Relaxed surfaces of Pd5Pt4 (I4/mmm)

Miller indices refer to the conventional cell with roughly a = 10.1 Å, c = 2.8 Å. A slab's termination, or an adsorbate's site, needn't be the most stable one. Unless it was free, the lattice is the bulk crystal's, which may come from another functional.

A (110) slab with OH added as an adsorbate (1 H, 1 O, 30 Pd and 24 Pt atoms), relaxed in RPBE with the first 27 atoms held:
56
Lattice="4.197 7.1608 0 -4.197 7.1608 0 0 0 26.2002" pbc="T T F"
Pd -2.798 7.161 5.797
Pd 0 7.161 5.797
Pd 2.798 7.161 5.797
Pt 0 2.4 5.944
Pt -1.399 4.761 5.944
Pt 1.399 4.761 5.944
Pt -1.399 9.56 5.944
Pt 1.399 9.56 5.944
Pt 0 11.922 5.944
Pd 0 0 8.207
Pd -1.399 7.161 8.207
Pd 1.399 7.161 8.207
Pd -2.798 4.79 8.326
Pd 0 4.79 8.326
Pd 2.798 4.79 8.326
Pd -2.798 9.532 8.326
Pd 0 9.532 8.326
Pd 2.798 9.532 8.326
Pd -2.798 7.161 10.621
Pd 0 7.161 10.621
Pd 2.798 7.161 10.621
Pt -0.001 2.374 10.664
Pt -1.398 4.787 10.664
Pt 1.4 4.787 10.664
Pt -1.4 9.535 10.664
Pt 1.398 9.535 10.664
Pt 0.001 11.947 10.664
Pd 0.002 0.607 13.013
Pt -1.399 2.988 13.007
Pt 1.399 2.988 13.013
Pt -2.798 5.4 13.027
Pt -0.008 5.399 13
Pt 2.806 5.399 13
Pd -1.401 7.768 13.013
Pd 1.399 7.772 12.999
Pt 0 10.148 13.007
Pd -0.009 3.71 15.307
Pd 1.399 6.118 15.29
Pd 0.001 8.504 15.346
Pd 2.797 8.504 15.346
Pd -1.39 10.87 15.307
Pd 1.399 10.889 15.303
Pd -1.373 6.137 15.374
Pd -2.798 8.504 15.363
Pd -0.025 13.297 15.374
Pt 1.399 4.385 17.578
Pd 1.399 9.267 17.642
Pd 0.001 2.05 17.727
Pt -1.404 4.423 17.655
Pt -2.798 6.805 17.659
Pt -0.044 6.786 17.703
Pt 2.842 6.786 17.703
Pd -1.4 9.211 17.727
Pt 0.005 11.584 17.655
O 1.399 7.012 19.314
H 1.399 6.14 19.759

A (110) slab with OH added as an adsorbate (1 H, 1 O, 30 Pd and 24 Pt atoms), relaxed in RPBE with the first 27 atoms held:
56
Lattice="4.197 7.1608 0 -4.197 7.1608 0 0 0 26.2002" pbc="T T F"
Pd -2.798 7.161 5.797
Pd 0 7.161 5.797
Pd 2.798 7.161 5.797
Pt 0 2.4 5.944
Pt -1.399 4.761 5.944
Pt 1.399 4.761 5.944
Pt -1.399 9.56 5.944
Pt 1.399 9.56 5.944
Pt 0 11.922 5.944
Pd 0 0 8.207
Pd -1.399 7.161 8.207
Pd 1.399 7.161 8.207
Pd -2.798 4.79 8.326
Pd 0 4.79 8.326
Pd 2.798 4.79 8.326
Pd -2.798 9.532 8.326
Pd 0 9.532 8.326
Pd 2.798 9.532 8.326
Pd -2.798 7.161 10.621
Pd 0 7.161 10.621
Pd 2.798 7.161 10.621
Pt -0.001 2.374 10.664
Pt -1.398 4.787 10.664
Pt 1.4 4.787 10.664
Pt -1.4 9.535 10.664
Pt 1.398 9.535 10.664
Pt 0.001 11.947 10.664
Pd -0.005 0.627 13.019
Pt -1.401 3.003 13.021
Pt 1.399 3.004 13.023
Pt -2.805 5.413 12.984
Pt 0.002 5.412 12.981
Pt 2.798 5.414 13.013
Pd -1.4 7.793 12.988
Pd 1.402 7.789 13.016
Pt -0.002 10.166 13.022
Pd -1.4 6.159 15.249
Pd 0.001 3.759 15.316
Pd 1.41 6.163 15.32
Pd -1.396 10.917 15.331
Pd 1.403 10.92 15.318
Pd -0.017 13.328 15.341
Pd -2.795 8.549 15.354
Pd 0.003 8.55 15.354
Pd 2.8 8.538 15.401
Pt -1.385 4.548 17.627
Pt 1.401 4.544 17.624
Pt -2.754 6.912 17.605
Pt -0.014 6.908 17.601
Pt 0.024 11.702 17.624
Pd 0.027 2.175 17.721
Pd -1.385 9.325 17.731
Pd 1.401 9.333 17.729
Pt 2.823 6.923 17.766
O 2.805 7.162 19.745
H 1.934 6.842 20.049

A (110) slab with OH added as an adsorbate (1 H, 1 O, 30 Pd and 24 Pt atoms), relaxed in RPBE with the first 27 atoms held:
56
Lattice="4.197 7.1608 0 -4.197 7.1608 0 0 0 26.2002" pbc="T T F"
Pd -2.798 7.161 5.797
Pd 0 7.161 5.797
Pd 2.798 7.161 5.797
Pt 0 2.4 5.944
Pt -1.399 4.761 5.944
Pt 1.399 4.761 5.944
Pt -1.399 9.56 5.944
Pt 1.399 9.56 5.944
Pt 0 11.922 5.944
Pd 0 0 8.207
Pd -1.399 7.161 8.207
Pd 1.399 7.161 8.207
Pd -2.798 4.79 8.326
Pd 0 4.79 8.326
Pd 2.798 4.79 8.326
Pd -2.798 9.532 8.326
Pd 0 9.532 8.326
Pd 2.798 9.532 8.326
Pd -2.798 7.161 10.621
Pd 0 7.161 10.621
Pd 2.798 7.161 10.621
Pt -0.001 2.374 10.664
Pt -1.398 4.787 10.664
Pt 1.4 4.787 10.664
Pt -1.4 9.535 10.664
Pt 1.398 9.535 10.664
Pt 0.001 11.947 10.664
Pd 0.002 0.626 13.004
Pt -1.391 3.004 13.025
Pt 1.4 3.002 13.036
Pt -2.795 5.41 12.978
Pt 0.017 5.405 12.999
Pt 2.797 5.409 13.011
Pd -1.396 7.79 12.984
Pd 1.404 7.781 13.01
Pt 0.002 10.163 13.019
Pd -1.386 6.148 15.242
Pd -0.007 8.539 15.342
Pd -1.4 10.912 15.34
Pd 1.395 10.924 15.312
Pd -0.006 13.319 15.296
Pd 0 3.745 15.37
Pd 1.433 6.163 15.375
Pd -2.803 8.546 15.361
Pd 2.798 8.547 15.363
Pt -1.437 4.542 17.644
Pt -2.766 6.882 17.561
Pt -0.061 6.905 17.627
Pt -0.027 11.71 17.641
Pt 1.363 4.533 17.662
Pt 2.703 6.903 17.724
Pd -1.435 9.319 17.735
Pd 1.325 9.342 17.677
Pd -0.03 2.163 17.819
O 3.298 7.895 19.432
H -0.121 0.25 19.774

A (110) slab with OH added as an adsorbate (1 H, 1 O, 30 Pd and 24 Pt atoms), relaxed in RPBE with the first 27 atoms held:
56
Lattice="4.197 7.1608 0 -4.197 7.1608 0 0 0 26.2002" pbc="T T F"
Pd -2.798 7.161 5.797
Pd 0 7.161 5.797
Pd 2.798 7.161 5.797
Pt 0 2.4 5.944
Pt -1.399 4.761 5.944
Pt 1.399 4.761 5.944
Pt -1.399 9.56 5.944
Pt 1.399 9.56 5.944
Pt 0 11.922 5.944
Pd 0 0 8.207
Pd -1.399 7.161 8.207
Pd 1.399 7.161 8.207
Pd -2.798 4.79 8.326
Pd 0 4.79 8.326
Pd 2.798 4.79 8.326
Pd -2.798 9.532 8.326
Pd 0 9.532 8.326
Pd 2.798 9.532 8.326
Pd -2.798 7.161 10.621
Pd 0 7.161 10.621
Pd 2.798 7.161 10.621
Pt -0.001 2.374 10.664
Pt -1.398 4.787 10.664
Pt 1.4 4.787 10.664
Pt -1.4 9.535 10.664
Pt 1.398 9.535 10.664
Pt 0.001 11.947 10.664
Pt 0 4.177 12.992
Pd -1.403 6.55 13.025
Pd 1.403 6.55 13.025
Pt -2.799 8.918 13.002
Pt 0 8.92 12.999
Pt 2.799 8.919 13.001
Pt -1.397 11.342 12.994
Pt 1.397 11.342 12.994
Pd 0 13.71 13.052
Pd -1.402 3.47 15.278
Pd 1.401 3.47 15.278
Pd -1.4 8.217 15.336
Pd 1.4 8.217 15.336
Pd 0 10.632 15.28
Pd 0 1.07 15.363
Pd -2.808 5.849 15.442
Pd 0 5.838 15.383
Pd 2.807 5.849 15.44
Pt -1.409 11.309 17.649
Pt 1.408 11.309 17.649
Pt 0 4.17 17.657
Pt -2.793 8.99 17.66
Pt 0 8.974 17.658
Pt 2.794 8.991 17.659
Pd -1.388 6.581 17.771
Pd 1.389 6.581 17.77
Pd 0 13.743 17.901
O -0.001 13.752 19.877
H -0.007 0.364 20.163

A (110) slab with O2H added as an adsorbate (1 H, 2 O, 30 Pd and 24 Pt atoms), relaxed in RPBE with the first 27 atoms held:
57
Lattice="4.197 7.1608 0 -4.197 7.1608 0 0 0 26.2002" pbc="T T F"
Pd -2.798 7.161 5.797
Pd 0 7.161 5.797
Pd 2.798 7.161 5.797
Pt 0 2.4 5.944
Pt -1.399 4.761 5.944
Pt 1.399 4.761 5.944
Pt -1.399 9.56 5.944
Pt 1.399 9.56 5.944
Pt 0 11.922 5.944
Pd 0 0 8.207
Pd -1.399 7.161 8.207
Pd 1.399 7.161 8.207
Pd -2.798 4.79 8.326
Pd 0 4.79 8.326
Pd 2.798 4.79 8.326
Pd -2.798 9.532 8.326
Pd 0 9.532 8.326
Pd 2.798 9.532 8.326
Pd -2.798 7.161 10.621
Pd 0 7.161 10.621
Pd 2.798 7.161 10.621
Pt -0.001 2.374 10.664
Pt -1.398 4.787 10.664
Pt 1.4 4.787 10.664
Pt -1.4 9.535 10.664
Pt 1.398 9.535 10.664
Pt 0.001 11.947 10.664
Pt 0.001 4.181 13.018
Pd -1.398 6.558 12.999
Pd 1.398 6.555 12.994
Pt -2.793 8.937 13.006
Pt -0.007 8.939 13.008
Pt 2.796 8.933 12.984
Pt 1.395 11.34 13.02
Pd -0.002 13.715 12.99
Pt -1.4 11.339 13.052
Pd 0 1.035 15.265
Pd -1.4 3.441 15.31
Pd -2.797 5.809 15.337
Pd -1.397 8.215 15.332
Pd 1.4 8.198 15.27
Pd 1.405 3.433 15.372
Pd 0.005 5.807 15.351
Pd 2.797 5.808 15.361
Pd -0.01 10.594 15.386
Pt -0.023 2.646 17.614
Pt -2.802 7.44 17.604
Pt 0.015 7.441 17.611
Pt 2.801 7.449 17.606
Pt 1.427 9.81 17.627
Pd -1.392 5.05 17.72
Pd 1.402 5.047 17.746
Pd 0.026 12.225 17.716
Pt -1.394 9.817 17.79
O -1.347 9.949 19.797
O 2.025 3.861 20.298
H 1.171 3.4 20.446

A (110) slab with O2H added as an adsorbate (1 H, 2 O, 30 Pd and 24 Pt atoms), relaxed in RPBE with the first 27 atoms held:
57
Lattice="4.197 7.1608 0 -4.197 7.1608 0 0 0 26.2002" pbc="T T F"
Pd -2.798 7.161 5.797
Pd 0 7.161 5.797
Pd 2.798 7.161 5.797
Pt 0 2.4 5.944
Pt -1.399 4.761 5.944
Pt 1.399 4.761 5.944
Pt -1.399 9.56 5.944
Pt 1.399 9.56 5.944
Pt 0 11.922 5.944
Pd 0 0 8.207
Pd -1.399 7.161 8.207
Pd 1.399 7.161 8.207
Pd -2.798 4.79 8.326
Pd 0 4.79 8.326
Pd 2.798 4.79 8.326
Pd -2.798 9.532 8.326
Pd 0 9.532 8.326
Pd 2.798 9.532 8.326
Pd -2.798 7.161 10.621
Pd 0 7.161 10.621
Pd 2.798 7.161 10.621
Pt -0.001 2.374 10.664
Pt -1.398 4.787 10.664
Pt 1.4 4.787 10.664
Pt -1.4 9.535 10.664
Pt 1.398 9.535 10.664
Pt 0.001 11.947 10.664
Pd -0.004 0.606 13.013
Pt -1.402 2.985 13.034
Pt 1.388 2.977 12.998
Pt -2.797 5.389 13.003
Pt -0.003 5.39 13
Pt 2.797 5.395 12.991
Pd -1.401 7.764 13.012
Pd 1.4 7.766 13.013
Pt 0.008 10.139 12.999
Pd -1.398 6.1 15.332
Pd 1.397 6.101 15.316
Pd -1.4 10.863 15.265
Pd -0.003 13.264 15.314
Pd -0.013 3.695 15.356
Pd -2.804 8.488 15.37
Pd 0.001 8.489 15.37
Pd 2.797 8.486 15.412
Pd 1.412 10.854 15.365
Pt 1.426 2.981 17.645
Pt 2.794 5.339 17.646
Pd 0.006 0.556 17.742
Pt -2.811 5.346 17.653
Pt 0.002 5.342 17.659
Pd -1.402 7.72 17.745
Pd 1.386 7.717 17.733
Pt -0.033 10.142 17.656
Pt -1.404 2.971 17.841
O -1.446 2.75 19.838
O -0.838 3.83 20.556
H -1.603 4.429 20.699

A (110) slab with O2H added as an adsorbate (1 H, 2 O, 30 Pd and 24 Pt atoms), relaxed in RPBE with the first 27 atoms held:
57
Lattice="4.197 7.1608 0 -4.197 7.1608 0 0 0 26.2002" pbc="T T F"
Pd -2.798 7.161 5.797
Pd 0 7.161 5.797
Pd 2.798 7.161 5.797
Pt 0 2.4 5.944
Pt -1.399 4.761 5.944
Pt 1.399 4.761 5.944
Pt -1.399 9.56 5.944
Pt 1.399 9.56 5.944
Pt 0 11.922 5.944
Pd 0 0 8.207
Pd -1.399 7.161 8.207
Pd 1.399 7.161 8.207
Pd -2.798 4.79 8.326
Pd 0 4.79 8.326
Pd 2.798 4.79 8.326
Pd -2.798 9.532 8.326
Pd 0 9.532 8.326
Pd 2.798 9.532 8.326
Pd -2.798 7.161 10.621
Pd 0 7.161 10.621
Pd 2.798 7.161 10.621
Pt -0.001 2.374 10.664
Pt -1.398 4.787 10.664
Pt 1.4 4.787 10.664
Pt -1.4 9.535 10.664
Pt 1.398 9.535 10.664
Pt 0.001 11.947 10.664
Pd -0.005 0.621 13.02
Pt -1.399 2.997 13.017
Pt 1.4 2.997 13.023
Pt -2.801 5.406 12.984
Pt 0.004 5.406 12.983
Pt 2.798 5.407 13.013
Pd -1.399 7.786 12.99
Pd 1.404 7.782 13.019
Pt -0.001 10.158 13.022
Pd -0.003 3.748 15.313
Pd -1.398 6.15 15.254
Pd 1.412 6.156 15.328
Pd -1.399 10.908 15.331
Pd 1.4 10.909 15.313
Pd -0.012 13.317 15.33
Pd -2.798 8.54 15.358
Pd 0 8.538 15.356
Pd 2.798 8.527 15.41
Pt -1.397 4.54 17.622
Pt 1.39 4.529 17.62
Pt -2.776 6.901 17.606
Pt -0.017 6.902 17.609
Pt 0.011 11.692 17.623
Pd 0.011 2.161 17.728
Pd -1.399 9.314 17.731
Pd 1.388 9.326 17.719
Pt 2.793 6.917 17.786
O 2.944 7.029 19.792
O 1.694 6.889 20.485
H 1.658 5.921 20.638

A (110) slab (30 Pd and 24 Pt atoms), relaxed in RPBE with the first 27 atoms held:
54
Lattice="4.197 7.1608 0 -4.197 7.1608 0 0 0 26.2002" pbc="T T F"
Pd -2.798 7.161 5.797
Pd 0 7.161 5.797
Pd 2.798 7.161 5.797
Pt 0 2.4 5.944
Pt -1.399 4.761 5.944
Pt 1.399 4.761 5.944
Pt -1.399 9.56 5.944
Pt 1.399 9.56 5.944
Pt 0 11.922 5.944
Pd 0 0 8.207
Pd -1.399 7.161 8.207
Pd 1.399 7.161 8.207
Pd -2.798 4.79 8.326
Pd 0 4.79 8.326
Pd 2.798 4.79 8.326
Pd -2.798 9.532 8.326
Pd 0 9.532 8.326
Pd 2.798 9.532 8.326
Pd -2.798 7.161 10.621
Pd 0 7.161 10.621
Pd 2.798 7.161 10.621
Pt -0.001 2.374 10.664
Pt -1.398 4.787 10.664
Pt 1.4 4.787 10.664
Pt -1.4 9.535 10.664
Pt 1.398 9.535 10.664
Pt 0.001 11.947 10.664
Pd 0.001 0.646 13.018
Pt -1.399 3.02 12.994
Pt 1.4 3.02 12.996
Pt -2.798 5.437 13
Pt 0.001 5.437 13
Pt 2.799 5.437 13.002
Pd -1.398 7.807 13.017
Pd 1.399 7.807 13.018
Pt -0.001 10.181 12.996
Pd 0.001 3.768 15.282
Pd -1.398 6.174 15.34
Pd 1.4 6.174 15.343
Pd -1.398 10.929 15.29
Pd 1.399 10.929 15.282
Pd 0.001 13.335 15.343
Pd -2.797 8.555 15.385
Pd 0.001 8.554 15.385
Pd 2.799 8.554 15.381
Pt -1.398 3.063 17.651
Pt 1.399 3.066 17.653
Pt -2.795 5.414 17.661
Pt -0.001 5.413 17.661
Pt 2.799 5.414 17.662
Pt 0.003 10.227 17.653
Pd -0.001 0.65 17.765
Pd -1.398 7.813 17.765
Pd 1.402 7.811 17.767

A (110) slab with C added as an adsorbate (1 C, 30 Pd and 24 Pt atoms), relaxed in RPBE with the first 27 atoms held:
55
Lattice="4.197 7.1608 0 -4.197 7.1608 0 0 0 26.2002" pbc="T T F"
Pd -2.798 7.161 5.797
Pd 0 7.161 5.797
Pd 2.798 7.161 5.797
Pt 0 2.4 5.944
Pt -1.399 4.761 5.944
Pt 1.399 4.761 5.944
Pt -1.399 9.56 5.944
Pt 1.399 9.56 5.944
Pt 0 11.922 5.944
Pd 0 0 8.207
Pd -1.399 7.161 8.207
Pd 1.399 7.161 8.207
Pd -2.798 4.79 8.326
Pd 0 4.79 8.326
Pd 2.798 4.79 8.326
Pd -2.798 9.532 8.326
Pd 0 9.532 8.326
Pd 2.798 9.532 8.326
Pd -2.798 7.161 10.621
Pd 0 7.161 10.621
Pd 2.798 7.161 10.621
Pt -0.001 2.374 10.664
Pt -1.398 4.787 10.664
Pt 1.4 4.787 10.664
Pt -1.4 9.535 10.664
Pt 1.398 9.535 10.664
Pt 0.001 11.947 10.664
Pt 0.002 4.18 13.01
Pd -1.399 6.551 13.002
Pd 1.401 6.557 13.025
Pt -2.804 8.932 12.992
Pt 0.006 8.932 12.992
Pt 2.798 8.929 13.014
Pt -1.399 11.348 13.01
Pt 1.397 11.341 13.01
Pd -0.002 13.718 13.025
Pd -1.399 3.459 15.315
Pd 1.398 3.453 15.319
Pd -1.399 8.211 15.286
Pd 0.002 10.614 15.319
Pd -0.003 1.05 15.356
Pd -2.8 5.83 15.387
Pd 0.002 5.83 15.387
Pd 2.798 5.831 15.416
Pd 1.402 8.211 15.356
Pt -2.757 8.966 17.642
Pt -0.041 8.966 17.642
Pd -1.399 6.618 17.736
Pt 2.798 8.918 17.742
Pt -1.399 11.337 17.718
Pt 0.091 4.244 17.753
Pd 1.397 6.61 17.809
Pt 1.308 11.404 17.753
Pd 0.002 13.771 17.809
C -1.399 3.447 18.643

A (110) slab with C added as an adsorbate (1 C, 30 Pd and 24 Pt atoms), relaxed in RPBE with the first 27 atoms held:
55
Lattice="4.197 7.1608 0 -4.197 7.1608 0 0 0 26.2002" pbc="T T F"
Pd -2.798 7.161 5.797
Pd 0 7.161 5.797
Pd 2.798 7.161 5.797
Pt 0 2.4 5.944
Pt -1.399 4.761 5.944
Pt 1.399 4.761 5.944
Pt -1.399 9.56 5.944
Pt 1.399 9.56 5.944
Pt 0 11.922 5.944
Pd 0 0 8.207
Pd -1.399 7.161 8.207
Pd 1.399 7.161 8.207
Pd -2.798 4.79 8.326
Pd 0 4.79 8.326
Pd 2.798 4.79 8.326
Pd -2.798 9.532 8.326
Pd 0 9.532 8.326
Pd 2.798 9.532 8.326
Pd -2.798 7.161 10.621
Pd 0 7.161 10.621
Pd 2.798 7.161 10.621
Pt -0.001 2.374 10.664
Pt -1.398 4.787 10.664
Pt 1.4 4.787 10.664
Pt -1.4 9.535 10.664
Pt 1.398 9.535 10.664
Pt 0.001 11.947 10.664
Pd 0 0.61 13.003
Pt -1.401 2.984 13.032
Pt 1.401 2.984 13.032
Pt -2.796 5.388 13.002
Pt 0 5.388 12.997
Pt 2.797 5.388 13.002
Pd -1.402 7.767 12.992
Pd 1.402 7.767 12.992
Pt 0 10.144 13.016
Pd -1.4 6.114 15.299
Pd 1.4 6.114 15.299
Pd 0 8.515 15.322
Pd 0 13.281 15.287
Pd 0 3.719 15.352
Pd -2.802 8.513 15.37
Pd 2.802 8.513 15.37
Pd -1.401 10.883 15.358
Pd 1.401 10.883 15.358
Pt -2.802 6.88 17.631
Pt 0 6.914 17.597
Pt 2.802 6.88 17.631
Pd -1.372 9.253 17.724
Pd 1.372 9.253 17.724
Pt 0 11.665 17.674
Pd 0 2.054 17.84
Pt -1.482 4.546 17.754
Pt 1.482 4.546 17.754
C 0 3.792 18.652

A (110) slab with CH3 added as an adsorbate (1 C, 3 H, 30 Pd and 24 Pt atoms), relaxed in RPBE with the first 27 atoms held:
58
Lattice="4.197 7.1608 0 -4.197 7.1608 0 0 0 26.2002" pbc="T T F"
Pd -2.798 7.161 5.797
Pd 0 7.161 5.797
Pd 2.798 7.161 5.797
Pt 0 2.4 5.944
Pt -1.399 4.761 5.944
Pt 1.399 4.761 5.944
Pt -1.399 9.56 5.944
Pt 1.399 9.56 5.944
Pt 0 11.922 5.944
Pd 0 0 8.207
Pd -1.399 7.161 8.207
Pd 1.399 7.161 8.207
Pd -2.798 4.79 8.326
Pd 0 4.79 8.326
Pd 2.798 4.79 8.326
Pd -2.798 9.532 8.326
Pd 0 9.532 8.326
Pd 2.798 9.532 8.326
Pd -2.798 7.161 10.621
Pd 0 7.161 10.621
Pd 2.798 7.161 10.621
Pt -0.001 2.374 10.664
Pt -1.398 4.787 10.664
Pt 1.4 4.787 10.664
Pt -1.4 9.535 10.664
Pt 1.398 9.535 10.664
Pt 0.001 11.947 10.664
Pd -0.001 0.633 12.99
Pt 1.398 3.006 13.016
Pt -2.793 5.409 13.007
Pt -0.005 5.409 13.007
Pt 2.798 5.413 12.985
Pd -1.399 7.79 12.989
Pd 1.399 7.794 12.989
Pt 0 10.167 13.016
Pt -1.4 3.01 13.054
Pd -1.4 6.149 15.319
Pd 1.399 6.165 15.269
Pd -2.8 8.556 15.341
Pd 0 8.556 15.34
Pd -1.4 10.927 15.32
Pd -0.002 13.326 15.269
Pd -0.009 3.772 15.381
Pd 2.797 8.555 15.355
Pd 1.406 10.933 15.382
Pt 1.406 4.56 17.635
Pt -2.803 6.926 17.602
Pt 0.002 6.928 17.6
Pt 2.796 6.921 17.604
Pt -0.012 11.72 17.634
Pd 0.003 2.162 17.723
Pd -1.401 9.327 17.719
Pd 1.393 9.323 17.724
Pt -1.4 4.567 17.892
C -1.397 4.498 19.967
H -0.659 3.754 20.292
H -2.403 4.221 20.305
H -1.125 5.496 20.331

A (110) slab with CH3 added as an adsorbate (1 C, 3 H, 30 Pd and 24 Pt atoms), relaxed in RPBE with the first 27 atoms held:
58
Lattice="4.197 7.1608 0 -4.197 7.1608 0 0 0 26.2002" pbc="T T F"
Pd -2.798 7.161 5.797
Pd 0 7.161 5.797
Pd 2.798 7.161 5.797
Pt 0 2.4 5.944
Pt -1.399 4.761 5.944
Pt 1.399 4.761 5.944
Pt -1.399 9.56 5.944
Pt 1.399 9.56 5.944
Pt 0 11.922 5.944
Pd 0 0 8.207
Pd -1.399 7.161 8.207
Pd 1.399 7.161 8.207
Pd -2.798 4.79 8.326
Pd 0 4.79 8.326
Pd 2.798 4.79 8.326
Pd -2.798 9.532 8.326
Pd 0 9.532 8.326
Pd 2.798 9.532 8.326
Pd -2.798 7.161 10.621
Pd 0 7.161 10.621
Pd 2.798 7.161 10.621
Pt -0.001 2.374 10.664
Pt -1.398 4.787 10.664
Pt 1.4 4.787 10.664
Pt -1.4 9.535 10.664
Pt 1.398 9.535 10.664
Pt 0.001 11.947 10.664
Pt 0 4.165 13.026
Pd -1.401 6.537 12.99
Pd 1.4 6.537 12.99
Pt -2.797 8.921 12.988
Pt 0 8.92 12.983
Pt 2.796 8.921 12.988
Pt -1.395 11.326 13.044
Pt 1.395 11.325 13.044
Pd 0 13.699 13.009
Pd 0 1.022 15.271
Pd -1.398 3.421 15.337
Pd 1.399 3.42 15.337
Pd -1.398 8.183 15.268
Pd 1.398 8.183 15.268
Pd -2.805 5.791 15.391
Pd 0 5.793 15.353
Pd 2.805 5.792 15.39
Pd 0 10.592 15.374
Pt 0 2.634 17.638
Pt -2.794 7.439 17.61
Pt 0 7.432 17.606
Pt 2.794 7.438 17.612
Pt -1.401 9.786 17.647
Pt 1.402 9.786 17.645
Pd -1.398 5.027 17.732
Pd 1.397 5.027 17.73
Pd -0.001 12.186 17.943
C -0.004 12.203 20.009
H 0.476 11.274 20.333
H -1.053 12.254 20.321
H 0.559 13.091 20.314

A (211) slab (25 Pd and 20 Pt atoms), relaxed in r2SCAN with the first 15 atoms held:
45
Lattice="7.1872 0 0 -0.791 8.1357 0 0 0 25.2234" pbc="T T F"
Pd 6.66 1.346 11.049
Pd 6.132 6.78 11.043
Pd 6.396 4.048 11.054
Pd 4.1 1.796 11.832
Pt 3.836 4.498 11.837
Pt 3.572 7.23 11.826
Pd 1.506 2.243 12.609
Pt 1.242 4.945 12.614
Pt 0.978 7.676 12.603
Pd 6.132 2.693 13.392
Pd 5.869 5.395 13.397
Pd 5.605 8.126 13.386
Pt 3.836 0.44 14.169
Pd 3.572 3.142 14.175
Pt 3.308 5.845 14.18
Pd 4.373 7.121 7.287
Pt 4.866 1.728 7.388
Pt 4.593 4.407 7.393
Pd 1.769 7.724 7.899
Pt 2.311 2.307 7.975
Pt 2.029 5.015 7.988
Pd 0.019 0.558 8.31
Pd -0.216 3.242 8.368
Pd -0.494 5.948 8.409
Pd 4.638 0.383 9.589
Pt 4.375 3.097 9.63
Pt 4.112 5.862 9.585
Pd 1.981 0.886 10.26
Pt 1.718 3.596 10.305
Pt 1.464 6.352 10.275
Pt 1.256 0.906 14.908
Pd 0.98 3.614 14.946
Pt 0.725 6.288 14.946
Pd 5.804 1.447 15.651
Pd 5.549 4.157 15.671
Pd 5.275 6.847 15.663
Pt 3.227 1.685 16.604
Pt 2.691 7.103 16.619
Pd 2.958 4.387 16.656
Pt 0.665 2.255 17.226
Pt 0.121 7.702 17.219
Pd 0.364 4.988 17.31
Pd 5.543 0.223 17.924
Pd 5.301 2.94 17.932
Pd 4.983 5.669 17.953

A (411) slab (60 Pd and 48 Pt atoms), relaxed in r2SCAN with the first 42 atoms held:
108
Lattice="8.1741 0 0 1.219 18.4438 0 0 0 25.1936" pbc="T T F"
Pd 0 0 10.779
Pd 5.459 0.004 10.784
Pd 1.982 9.226 10.784
Pd 4.697 9.222 10.779
Pd 7.411 9.218 10.775
Pd 3.934 18.44 10.775
Pt 2.677 6.67 11.382
Pd 5.392 6.667 11.378
Pt 8.107 6.663 11.373
Pd 1.915 15.889 11.378
Pt 4.629 15.885 11.373
Pt 7.374 15.892 11.382
Pt 0.628 4.082 11.994
Pt 3.373 4.089 12.003
Pd 6.088 4.086 11.998
Pd 2.61 13.307 11.998
Pt 5.325 13.304 11.994
Pt 8.069 13.311 12.003
Pd 1.324 1.527 12.592
Pd 4.068 1.534 12.601
Pd 6.783 1.53 12.597
Pd 6.02 10.749 12.592
Pd 3.306 10.752 12.597
Pd 8.765 10.756 12.601
Pt 1.286 8.201 13.2
Pd 4.001 8.197 13.195
Pt 6.716 8.193 13.191
Pt 3.238 17.415 13.191
Pt 5.983 17.423 13.2
Pd 8.698 17.419 13.195
Pt 1.982 5.62 13.82
Pd 4.697 5.616 13.816
Pt 7.411 5.612 13.811
Pd 1.219 14.838 13.816
Pt 3.934 14.834 13.811
Pt 6.678 14.842 13.82
Pd 2.677 3.065 14.419
Pd 5.392 3.061 14.414
Pd 8.107 3.057 14.41
Pd 1.915 12.283 14.414
Pd 4.629 12.279 14.41
Pd 7.374 12.286 14.419
Pd 1.1 5.625 7.06
Pd 3.836 5.606 7.062
Pd 6.535 5.641 7.056
Pd 7.872 3.317 7.689
Pt 5.15 3.34 7.755
Pt 2.418 3.359 7.76
Pd 5.164 12.334 7.956
Pt 2.432 12.266 8.052
Pt 7.901 12.312 8.053
Pt 1.03 9.922 8.337
Pt 3.748 9.918 8.327
Pd 6.48 9.921 8.298
Pd 0.966 0.979 8.389
Pt 6.387 1.032 8.453
Pt 3.692 1.062 8.456
Pd 5.184 7.555 8.642
Pd 2.474 7.541 8.674
Pd 7.929 7.522 8.685
Pd 2.612 16.777 8.965
Pd 5.334 16.823 8.975
Pd 8.069 16.811 8.975
Pd 3.755 14.342 9.347
Pt 1.047 14.362 9.297
Pt 6.488 14.351 9.341
Pt 1.158 5.113 9.576
Pd 6.635 5.111 9.567
Pt 3.914 5.159 9.598
Pd 7.55 2.571 10.244
Pt 2.057 2.562 10.263
Pt 4.821 2.598 10.293
Pt 1.265 11.79 10.32
Pd 4.017 11.753 10.277
Pt 6.687 11.78 10.29
Pt 0.65 0.493 14.874
Pt 3.402 0.502 14.904
Pd 6.072 0.53 14.917
Pd 2.538 9.712 14.949
Pt 5.268 9.685 14.901
Pt 8.031 9.721 14.93
Pt 6.175 7.124 15.596
Pt 0.757 7.17 15.617
Pd 3.454 7.172 15.627
Pd 7.553 16.384 15.846
Pt 2.087 16.365 15.897
Pt 4.819 16.376 15.852
Pd 3.239 13.916 16.219
Pd 5.974 13.903 16.218
Pd 8.695 13.949 16.229
Pd 7.614 4.742 16.519
Pd 2.16 4.761 16.509
Pd 4.904 4.728 16.551
Pt 6.396 11.22 16.737
Pt 3.702 11.251 16.741
Pd 0.948 11.304 16.805
Pt 0.884 2.361 16.856
Pd 3.609 2.362 16.895
Pt 6.341 2.364 16.866
Pt 7.657 0.017 17.142
Pt 3.406 18.414 17.141
Pd 6.143 18.393 17.238
Pt 4.939 8.943 17.439
Pt 7.67 8.924 17.434
Pd 2.216 8.966 17.505
Pd 3.553 6.642 18.137
Pd 0.814 6.657 18.134
Pd 6.253 6.676 18.132
